Relaxed structures from a DFT study of a free-standing (111) film of 5 cation layers cut from polar orthorhombic (Pca21) Hf0.5Zr0.5O2; polar axis c, Hf and Zr in alternate planes, with 2 H2O taken up on each face and 1 × (H⁺ taken off on the positive face and H⁺ added on the negative face) per 45 Å² cell

They can include metastable forms, forms that only their symmetry keeps from distorting, and reference structures, such as a clean host or a free molecule. Many lattices were held, and may come from another functional. Learned potentials proposed many of the starting structures, and made any amorphous part.

A film (8 H, 10 Hf, 44 O and 10 Zr atoms), relaxed in r2SCAN+rVV10:
72
Lattice="7.1419 0 0 3.5415 6.3552 0 0 0 30.7" pbc="T T F"
H 8.793 3.796 7.015
H 5.903 4.011 7.041
O 8.244 3.319 7.644
H 5.025 6.213 7.553
O 5.727 4.664 7.726
O 0.852 0.356 8.12
O 8.844 5.823 8.298
O 3.743 2.663 8.497
Zr 3.556 4.835 9.016
Zr 1.879 1.893 9.148
Hf 7.263 4.617 9.207
Hf 5.25 1.319 9.294
O 6.837 2.579 9.46
O 3.376 0.312 9.744
O 9.167 3.803 10.08
O 5.071 4.733 10.265
O 6.436 0.05 10.447
O 4.592 2.073 11.143
O 1.631 1.464 11.196
O 7.279 4.659 11.461
Zr 3.482 0.444 11.946
Zr 5.399 3.725 12.061
Hf 8.846 3.383 12.18
Hf 7.211 0.253 12.282
O 3.366 4.521 12.408
O 6.984 2.311 12.768
O 5.483 5.782 12.957
O 5.186 0.222 13.058
O 2.848 2.03 13.34
O 8.176 4.098 14.081
O 5.177 3.444 14.171
O 7.273 0.306 14.505
Zr 7.042 2.479 14.915
Zr 8.931 5.737 15.015
Hf 5.249 5.37 15.102
O 3.38 0.167 15.24
Hf 3.596 2.266 15.199
O 3.388 4.313 15.727
O 5.453 1.456 15.889
O 1.611 2.223 16.002
O 6.442 4.067 16.279
O 4.653 6.078 17.026
O 8.721 5.49 17.127
O 3.664 2.296 17.461
Zr 3.461 4.472 17.85
Zr 1.781 1.392 17.961
Hf 5.24 1.049 18.056
O 6.934 2.174 18.15
Hf 7.143 4.287 18.16
O 6.943 6.327 18.729
O 8.988 3.489 18.821
O 5.176 4.192 18.928
O 10.061 6.094 19.159
O 1.59 1.194 20.085
O 4.739 1.699 20.052
O 7.227 4.302 20.476
Zr 3.441 0.138 20.845
Zr 5.32 3.469 20.971
O 3.342 4.178 21.002
Hf 3.548 6.282 21.005
Hf 8.815 3.05 21.056
O 5.32 5.551 21.671
O 7.018 1.91 21.771
O 8.799 6.174 21.949
O 2.907 1.704 22.198
H 8.682 5.321 22.519
H 6.606 2.119 22.638
H 3.638 2.112 22.725
O 8.417 3.915 22.915
O 5.079 3.002 23.006
H 5.003 3.74 23.615
H 8.856 3.549 23.685

A film (8 H, 10 Hf, 44 O and 10 Zr atoms), relaxed in r2SCAN+rVV10:
72
Lattice="7.1419 0 0 3.5415 6.3552 0 0 0 30.5" pbc="T T F"
H 8.787 3.779 6.995
H 5.897 3.996 7.022
H 5.019 6.196 7.534
O 8.239 3.302 7.624
O 5.721 4.647 7.707
O 0.846 0.34 8.1
O 8.84 5.805 8.276
O 3.739 2.647 8.478
Zr 3.55 4.818 8.996
Zr 1.876 1.876 9.128
Hf 7.258 4.6 9.187
Hf 5.246 1.302 9.272
O 6.831 2.563 9.442
O 3.372 0.295 9.722
O 9.162 3.786 10.06
O 5.065 4.72 10.245
O 6.428 0.032 10.427
O 4.587 2.057 11.121
O 1.625 1.445 11.174
O 7.274 4.641 11.44
Zr 3.479 0.427 11.926
Zr 5.395 3.708 12.036
Hf 8.84 3.365 12.159
Hf 7.205 0.233 12.261
O 3.361 4.502 12.387
O 6.979 2.292 12.744
O 5.479 5.763 12.938
O 5.179 0.205 13.041
O 2.843 2.011 13.316
O 5.174 3.425 14.146
O 8.165 4.081 14.058
O 7.268 0.286 14.481
Zr 7.033 2.457 14.887
Zr 8.928 5.713 15.002
Hf 5.238 5.349 15.078
O 3.369 0.148 15.236
Hf 3.6 2.252 15.173
O 3.383 4.292 15.702
O 5.45 1.43 15.865
O 1.606 2.204 15.964
O 6.428 4.045 16.261
O 4.618 6.052 17.008
O 8.735 5.457 17.112
O 3.669 2.297 17.419
Zr 3.463 4.456 17.847
Zr 1.794 1.366 17.897
Hf 5.232 1.033 18.04
O 6.932 2.145 18.129
Hf 7.132 4.262 18.137
O 6.929 6.307 18.628
O 8.982 3.439 18.805
O 5.173 4.176 18.94
O 9.999 6.065 19.193
O 1.631 1.109 20.004
O 4.618 1.711 19.999
O 7.278 4.391 20.45
Zr 3.399 0.129 20.756
Hf 8.759 2.981 20.943
Zr 5.353 3.419 21.003
Hf 3.551 6.323 21.015
O 3.239 4.191 21.119
O 6.933 1.993 21.474
O 5.312 5.524 21.647
O 8.763 6.3 22.109
O 2.808 1.662 22.158
H 5.238 0.765 22.634
H 3.49 2.118 22.692
H 8.394 4.802 22.942
O 5.052 3.008 23.028
O 8.304 3.822 23.015
H 7.399 3.601 23.291
H 4.544 3.673 23.505

A film (8 H, 10 Hf, 44 O and 10 Zr atoms), relaxed in r2SCAN+rVV10:
72
Lattice="7.1419 0 0 3.5415 6.3552 0 0 0 30.6" pbc="T T F"
H 7.627 3.074 6.991
H 8.694 5.791 7.116
H 5.656 5.506 7.269
O 8.29 3.388 7.612
O 5.727 4.649 7.712
O 8.782 5.929 8.064
O 0.797 0.422 8.177
O 3.793 2.664 8.434
Zr 3.705 4.92 8.914
Zr 1.859 1.868 9.041
Hf 7.235 4.609 9.225
Hf 5.226 1.443 9.279
O 6.769 2.666 9.546
O 3.434 0.303 9.715
O 9.163 3.855 9.943
O 5.092 4.771 10.249
O 6.338 0.027 10.354
O 1.617 1.458 11.102
O 4.543 2.123 11.105
O 7.29 4.667 11.437
Zr 3.47 0.452 11.893
Zr 5.418 3.726 12.034
Hf 8.857 3.383 12.069
Hf 7.184 0.245 12.178
O 3.359 4.525 12.339
O 6.984 2.306 12.688
O 5.47 5.784 12.887
O 5.182 0.243 12.987
O 2.83 2.034 13.271
O 8.18 4.094 13.997
O 5.176 3.444 14.107
O 7.268 0.302 14.418
Zr 7.052 2.473 14.835
Zr 8.931 5.73 14.934
Hf 5.243 5.376 15.032
Hf 3.593 2.262 15.127
O 3.379 0.165 15.161
O 3.386 4.31 15.653
O 5.455 1.454 15.813
O 1.611 2.218 15.929
O 6.445 4.066 16.201
O 8.72 5.487 17.048
O 4.648 6.079 16.95
O 3.663 2.292 17.386
Zr 3.457 4.469 17.775
Zr 1.78 1.389 17.89
Hf 5.24 1.046 17.976
O 6.932 2.171 18.077
Hf 7.141 4.284 18.081
O 8.987 3.485 18.745
O 6.941 6.324 18.651
O 5.174 4.191 18.85
O 10.058 6.091 19.083
O 1.588 1.19 20.01
O 4.736 1.697 19.973
O 7.227 4.298 20.399
Zr 3.441 0.134 20.768
Zr 5.319 3.465 20.892
O 3.341 4.174 20.924
Hf 3.547 6.277 20.928
Hf 8.814 3.046 20.98
O 5.319 5.547 21.593
O 7.016 1.907 21.694
O 8.798 6.17 21.872
O 2.906 1.699 22.121
H 8.681 5.318 22.442
H 3.637 2.108 22.648
H 6.602 2.115 22.559
O 8.416 3.912 22.839
O 5.077 2.998 22.927
H 5.002 3.737 23.535
H 8.853 3.545 23.609
